Relaxed surfaces of N4Th3 (I-43d)

Miller indices refer to the conventional cell with roughly a = 7.5 Å. A slab's termination, or an adsorbate's site, needn't be the most stable one. Unless it was free, the lattice is the bulk crystal's, which may come from another functional.

A (211) slab (32 N and 24 Th atoms), relaxed in r2SCAN with the first 20 atoms held:
56
Lattice="6.6162 0 0 0 10.8042 0 0 0 28.0956" pbc="T T F"
Th 6.065 7.428 12.448
Th 2.757 8.778 12.448
N 1.958 6.008 12.488
N 5.266 10.199 12.488
Th 3.859 1.351 12.838
Th 0.551 4.052 12.838
N 1.958 0 13.537
N 5.266 5.402 13.537
N 6.369 2.096 14.048
N 3.061 3.306 14.048
N 0.741 8.103 14.397
N 4.05 8.103 14.397
Th 2.757 6.077 14.787
Th 6.065 10.129 14.787
N 4.164 0.605 15.607
Th 1.654 2.026 15.567
Th 4.962 3.376 15.567
N 0.856 4.797 15.607
Th 6.065 6.753 15.957
Th 2.757 9.454 15.957
N 2.546 1.714 8.019
Th 4.824 6.375 8.411
N 6.386 8.018 8.394
N 3.194 8.442 8.45
Th 1.83 10.416 8.512
Th 1.25 3.368 9.081
N 3.057 4.869 9.226
Th 4.394 2.026 9.314
N 6.535 5.259 9.344
N 6.409 0.658 9.393
Th 1.567 7.041 9.499
Th 5.092 9.394 9.77
N 3.274 0.158 10.284
N 4.352 7.249 10.857
N 0.9 8.821 10.994
N 1.908 2.866 11.208
N 5.179 2.751 11.332
Th 3.771 4.771 11.625
Th 0.539 0.726 11.748
N 4.233 5.329 16.494
N 0.927 10.779 16.474
N 5.255 8.943 17.016
N 2.193 7.499 17.175
N 6.023 2.548 17.568
N 2.775 2.616 17.642
Th 4.564 0.698 17.95
Th 1.893 5.081 18.11
N 6.287 6.463 18.405
Th 0.62 8.996 18.518
N 2.773 9.961 18.695
Th 4.021 7.891 18.763
Th 5.292 4.497 19.04
Th 1.138 1.729 19.108
N 6.231 0 19.384
N 3.496 5.881 19.491
N 0.711 3.825 19.727

A (110) slab (32 N and 24 Th atoms), relaxed in r2SCAN with the first 22 atoms held:
56
Lattice="7.6397 0 0 0 10.8042 0 0 0 26.4242" pbc="T T F"
N 1.482 2.701 11.256
N 5.302 8.103 11.256
N 6.158 2.096 11.862
N 4.248 4.797 11.862
N 2.338 7.498 11.862
N 0.428 10.199 11.862
N 3.392 0 12.467
Th 1.91 4.727 12.537
N 7.212 5.402 12.467
Th 5.73 10.129 12.537
Th 0.955 1.351 13.212
Th 4.775 6.753 13.212
Th 5.73 3.376 13.887
Th 1.91 8.778 13.887
N 3.392 2.701 13.957
N 7.212 8.103 13.957
N 6.158 0.605 14.563
N 0.428 3.306 14.563
N 2.338 6.008 14.563
N 4.248 8.709 14.563
N 1.482 0 15.168
N 5.302 5.402 15.168
Th 4.816 1.569 8.151
Th 5.909 8.333 8.447
N 6.991 2.368 8.691
N 3.729 8.058 8.724
Th 1.735 3.212 8.927
N 2.616 0.96 9.11
N 4.142 3.408 9.243
N 0.296 8.938 9.244
N 6.029 6.207 9.339
N 5.358 10.666 9.471
Th 0.093 0.381 9.826
Th 3.679 6.087 9.88
N 1.415 5.169 9.972
Th 3.059 9.539 10.263
Th 6.51 4.143 10.397
Th 0.087 7.414 11.077
Th 3.818 2.063 11.43
Th 7.638 6.04 14.994
Th 3.907 0.69 15.347
Th 2.69 3.96 16.027
Th 6.879 9.369 16.161
Th 7.498 2.017 16.544
N 5.235 2.934 16.452
Th 3.913 7.722 16.598
N 1.538 8.241 16.954
N 2.209 1.896 17.085
N 0.322 4.695 17.181
N 4.116 9.969 17.18
N 6.436 7.143 17.314
Th 5.554 4.891 17.497
N 7.549 0.045 17.7
N 3.171 5.736 17.733
Th 2.089 10.575 17.977
Th 0.997 6.534 18.273

A (211) slab (32 N and 24 Th atoms), relaxed in r2SCAN with the first 22 atoms held:
56
Lattice="6.6162 0 0 0 10.8042 0 0 0 27.5848" pbc="T T F"
Th 0.551 0.675 11.668
Th 3.859 4.727 11.668
Th 6.065 7.428 12.448
Th 2.757 8.778 12.448
N 1.958 6.008 12.488
N 5.266 10.199 12.488
Th 3.859 1.351 12.838
Th 0.551 4.052 12.838
N 1.958 0 13.537
N 5.266 5.402 13.537
N 6.369 2.096 14.048
N 3.061 3.306 14.048
N 0.741 8.103 14.397
N 4.05 8.103 14.397
Th 2.757 6.077 14.787
Th 6.065 10.129 14.787
N 4.164 0.605 15.607
Th 1.654 2.026 15.567
Th 4.962 3.376 15.567
N 0.856 4.797 15.607
Th 6.065 6.753 15.957
Th 2.757 9.454 15.957
N 2.541 1.695 8.166
N 5.849 3.707 8.166
N 6.436 7.725 8.488
N 3.128 8.481 8.488
Th 5.124 5.829 8.565
Th 1.816 10.377 8.565
Th 4.552 2.075 9.162
Th 1.244 3.327 9.162
N 6.393 0.535 9.434
N 3.085 4.867 9.434
Th 1.699 7.002 9.639
Th 5.007 9.204 9.639
N 6.322 5.471 10.561
N 3.014 10.735 10.561
N 4.143 7.5 11.085
N 0.835 8.706 11.085
N 5.175 2.639 11.427
N 1.867 2.764 11.427
N 0.913 0.148 16.741
N 4.222 5.254 16.741
N 2.033 7.403 17.231
N 5.341 8.804 17.231
Th 4.887 0.506 17.959
Th 1.579 4.896 17.959
N 3.289 2.538 18.084
N 6.597 2.864 18.084
N 6.214 6.226 18.65
N 2.906 9.98 18.65
Th 3.886 7.627 18.7
Th 0.577 8.579 18.7
Th 1.529 1.155 18.976
Th 4.837 4.247 18.976
N 3.137 5.66 19.493
N 6.445 10.546 19.493

A (100) slab (24 N and 18 Th atoms), relaxed in r2SCAN with the first 16 atoms held:
42
Lattice="7.6397 0 0 0 7.6397 0 0 0 27.0796" pbc="T T F"
N 7.212 4.248 11.63
N 0.428 7.212 11.63
Th 1.91 4.775 12.058
Th 5.73 6.685 12.058
N 4.248 4.248 12.486
N 3.392 7.212 12.486
Th 3.82 1.91 13.013
N 6.158 1.482 13.54
N 1.482 2.338 13.54
Th 0.955 0 13.968
Th 6.685 3.82 13.968
N 1.482 5.302 14.396
N 6.158 6.158 14.396
Th 3.82 5.73 14.923
N 3.392 0.428 15.45
N 4.248 3.392 15.45
N 3.959 2.34 8.185
Th 1.659 2.524 8.319
Th 5.884 1.126 8.403
N 0.613 0.47 8.673
N 7.053 3.213 8.779
Th 7.621 5.651 9.331
N 5.408 6.186 9.648
N 2.261 5.326 9.727
Th 4.576 3.824 10.006
Th 2.901 7.596 10.204
N 2.251 2.319 10.54
N 5.298 1.423 10.578
Th 7.593 1.935 11.305
Th 5.755 0.997 15.939
Th 1.958 2.782 15.905
N 7.338 3.318 16.206
N 0.35 0.284 16.281
Th 7.509 5.639 16.982
N 5.045 6.239 17.095
N 2.302 5.382 17.388
Th 3.096 7.555 17.753
Th 4.431 4.004 17.935
N 5.321 1.78 18.061
N 2.107 2.046 18.09
Th 7.471 2.344 18.652
N 6.616 4.317 18.774

A (310) slab (40 N and 30 Th atoms), relaxed in r2SCAN with the first 28 atoms held:
70
Lattice="7.6397 0 0 -3.8199 12.0795 0 0 0 27.158" pbc="T T F"
N -1.482 11.538 11.434
Th 2.865 7.852 11.767
N 6.158 4.165 12.1
N 0.428 9.122 12.642
Th 1.91 1.51 12.673
Th 3.82 4.53 12.673
N 1.482 3.895 12.913
N 3.392 9.934 12.913
N 7.212 0.937 13.037
N 5.302 6.977 13.037
Th 0.955 11.475 12.975
N 4.248 1.749 13.308
Th 0 6.342 13.277
Th -1.91 9.362 13.277
N 2.338 6.706 13.85
Th -0.955 3.02 14.183
N -1.482 11.413 14.516
N 4.248 4.29 15.058
Th 1.91 8.758 15.089
Th 3.82 11.777 15.089
N -0.428 5.103 15.328
N 1.482 11.142 15.328
Th 4.775 6.644 15.391
N 1.482 2.145 15.453
N -0.428 8.185 15.453
Th 3.82 1.51 15.693
Th 1.91 4.53 15.693
N 4.248 8.997 15.724
Th -0.562 3.093 7.796
N 3.537 6.703 7.828
N 5.063 1.881 8.099
Th 1.837 11.725 8.149
N 1.35 4.451 8.272
Th 4.486 8.803 8.279
N -0.299 11.132 8.42
Th 3.684 4.45 8.503
Th 1.267 6.967 8.458
N -0.915 7.877 8.625
N -3.528 11.167 8.584
Th 2.327 0.784 9.134
N 6.003 4.432 9.107
N 2.105 8.912 9.445
N 0.102 2.014 9.659
Th -0.154 9.627 10.171
Th -1.838 6.452 10.354
N 3.057 2.618 10.485
N 1.606 11.912 10.505
N 3.454 5.654 10.606
N -2.729 8.811 10.595
Th 0.912 4.133 10.683
Th 5.484 2.176 10.778
N 0.498 6.471 10.821
Th 3.822 11.11 10.961
N 6.107 1.786 16.152
Th -0.837 10.371 16.709
N 2.673 6.578 16.885
N -3.44 11.455 17.459
Th 6.244 3.747 17.611
Th -0.082 7.225 17.615
N 1.545 9.23 17.594
N 3.552 0.329 17.691
N 3.665 3.327 17.834
N 5.371 5.915 17.852
N 1.007 4.303 17.976
Th 3.849 8.941 17.969
Th 5.897 0.096 18.103
Th 1.505 1.815 18.104
N -1.523 8.828 18.211
Th 3.188 5.254 18.642
N 7.015 1.871 18.877

A (321) slab (40 N and 30 Th atoms), relaxed in r2SCAN with the first 28 atoms held:
70
Lattice="6.6162 0 0 -2.2054 16.5037 0 0 0 26.5155" pbc="T T F"
N 4.164 9.299 11.559
Th 2.757 13.409 11.638
N 4.164 15.396 11.665
Th 3.859 0.295 11.894
Th 4.962 4.421 11.894
N -0.361 6.484 11.894
N 2.947 6.484 11.894
Th 0.551 1.621 12.149
N 3.061 3.008 12.457
N 1.958 11.26 12.457
N 0.856 14.603 12.58
Th 1.654 8.399 12.659
N -1.35 12.449 12.686
Th 1.654 4.863 13.17
N -0.247 3.404 13.601
Th 4.962 7.515 13.68
N -0.247 9.502 13.707
N 1.844 0.589 13.935
N 5.152 0.589 13.935
Th 3.859 10.904 13.935
Th -1.654 15.03 13.935
Th 0.551 12.23 14.191
N 4.164 5.366 14.499
N 3.061 13.618 14.499
N 3.061 8.709 14.622
Th 3.859 2.505 14.701
N 0.856 6.555 14.727
Th 1.654 15.472 15.212
Th 2.452 0.205 7.671
N 4.047 1.689 7.987
N 0.968 1.966 8.02
Th 3.054 13.554 8.24
N -1.769 15.037 8.296
Th -0.434 4.03 8.547
N 0.268 6.142 8.556
N 1.839 15.315 8.721
Th 5.848 0.558 8.919
N 3.562 8.179 8.942
N 4.2 4.809 9.612
Th 2.279 6.379 9.641
Th 2.775 2.808 9.666
N 4.226 12.453 9.819
Th 5.552 7.521 9.925
Th 2.909 10.111 9.888
N 1.12 12.617 9.952
N 2.035 0.515 10.327
Th -0.579 14.449 10.332
N 0.825 3.9 10.458
N 0.859 9.06 10.452
N 5.2 1.872 10.758
Th -0.383 11.045 11.068
N -0.199 13.85 15.542
N 1.755 3.9 15.72
Th 0.6 1.517 15.781
Th -0.45 4.951 15.923
Th 0.459 8.859 15.948
Th 2.809 6.053 16.208
N -1.3 10.927 16.246
N 5.423 2.939 16.318
N 2.006 11.067 16.267
N 5.056 7.588 16.396
N 4.324 15.67 16.42
N 2.68 0.539 16.611
Th 3.686 13.317 16.83
Th 3.699 9.358 17.036
N 2.015 7.879 17.331
Th 0.357 12.153 17.648
N 1.571 14.048 17.605
Th -0.386 15.487 17.925
N -1.28 13.454 18.394

A (411) slab (48 N and 36 Th atoms), relaxed in r2SCAN with the first 33 atoms held:
84
Lattice="10.8042 0 0 -5.4021 11.4596 0 0 0 26.5329" pbc="T T F"
N 8.709 2.053 11.411
N 6.008 7.782 11.411
Th 4.052 9.231 11.365
N 5.402 11.251 11.52
Th -2.026 7.003 11.59
N 2.701 1.196 12.017
Th 0.675 2.547 12.04
N -0.605 4.599 12.312
Th 1.351 6.048 12.265
N 2.096 10.329 12.312
N 0 8.068 12.42
Th 7.428 3.82 12.49
N -2.701 9.473 12.917
Th -0.675 10.823 12.94
N 6.008 1.416 13.212
Th 4.052 2.865 13.166
N 3.306 7.146 13.212
N 5.402 4.885 13.321
Th 8.778 0.637 13.391
N -2.701 6.29 13.818
Th 6.077 7.64 13.841
N 2.096 3.963 14.112
N 4.797 9.692 14.112
Th -4.052 11.141 14.066
N 0 1.701 14.221
Th 2.026 8.913 14.291
N 8.103 3.106 14.718
Th -0.675 4.457 14.741
N 3.306 0.779 15.013
N 0.605 6.509 15.013
Th -1.351 7.958 14.966
N 0 9.978 15.121
Th 3.376 5.73 15.191
N 3.668 3.372 8.267
Th 3.427 8.274 8.268
Th 5.878 3.916 8.53
N 4.858 6.292 8.618
N 7.747 2.539 8.659
Th 6.779 7.46 8.882
N 1.779 0.174 9.013
Th 1.984 4.827 8.99
N 5.235 9.272 9.006
Th 10.505 0.503 9.205
N 2.373 10.1 9.246
N 0.556 2.773 9.574
Th -1.441 3.997 9.673
Th 3.374 1.719 9.771
N 0.083 5.902 9.77
N -2.134 8.385 9.78
N 7.414 5.391 10.145
N 2.733 7.384 10.217
Th 0.502 8.896 10.182
Th 6.962 0.92 10.283
N -0.495 11.012 10.509
N 5.487 2.953 10.564
Th -3.27 10.208 10.759
N 2.668 4.34 11.102
Th 4.661 5.764 11.19
Th 6.033 1.208 15.609
N 8.19 0.018 15.673
N 4.701 3.322 15.963
N 5.33 6.702 16.04
N -3.383 8.97 15.987
Th 6.773 4.653 16.134
Th 2.136 2.742 16.277
N -1.977 5.989 16.632
N 2.667 8.472 16.585
Th 4.89 9.587 16.586
N 0.633 0.189 16.683
Th 9.389 1.743 16.717
N -0.003 3.697 16.8
Th -2.393 11.17 17.197
N 2.543 5.339 17.347
N 7.214 2.468 17.352
Th 0.358 6.041 17.414
Th 0.996 9.76 17.538
N 5.267 0.209 17.655
Th -3.107 7.576 17.849
N -0.708 8.287 17.758
N 3.074 1.821 18.102
Th 5.14 2.674 18.404
N 5.833 5.015 18.395
Th 4.292 6.543 18.383
N 5.645 8.371 18.45
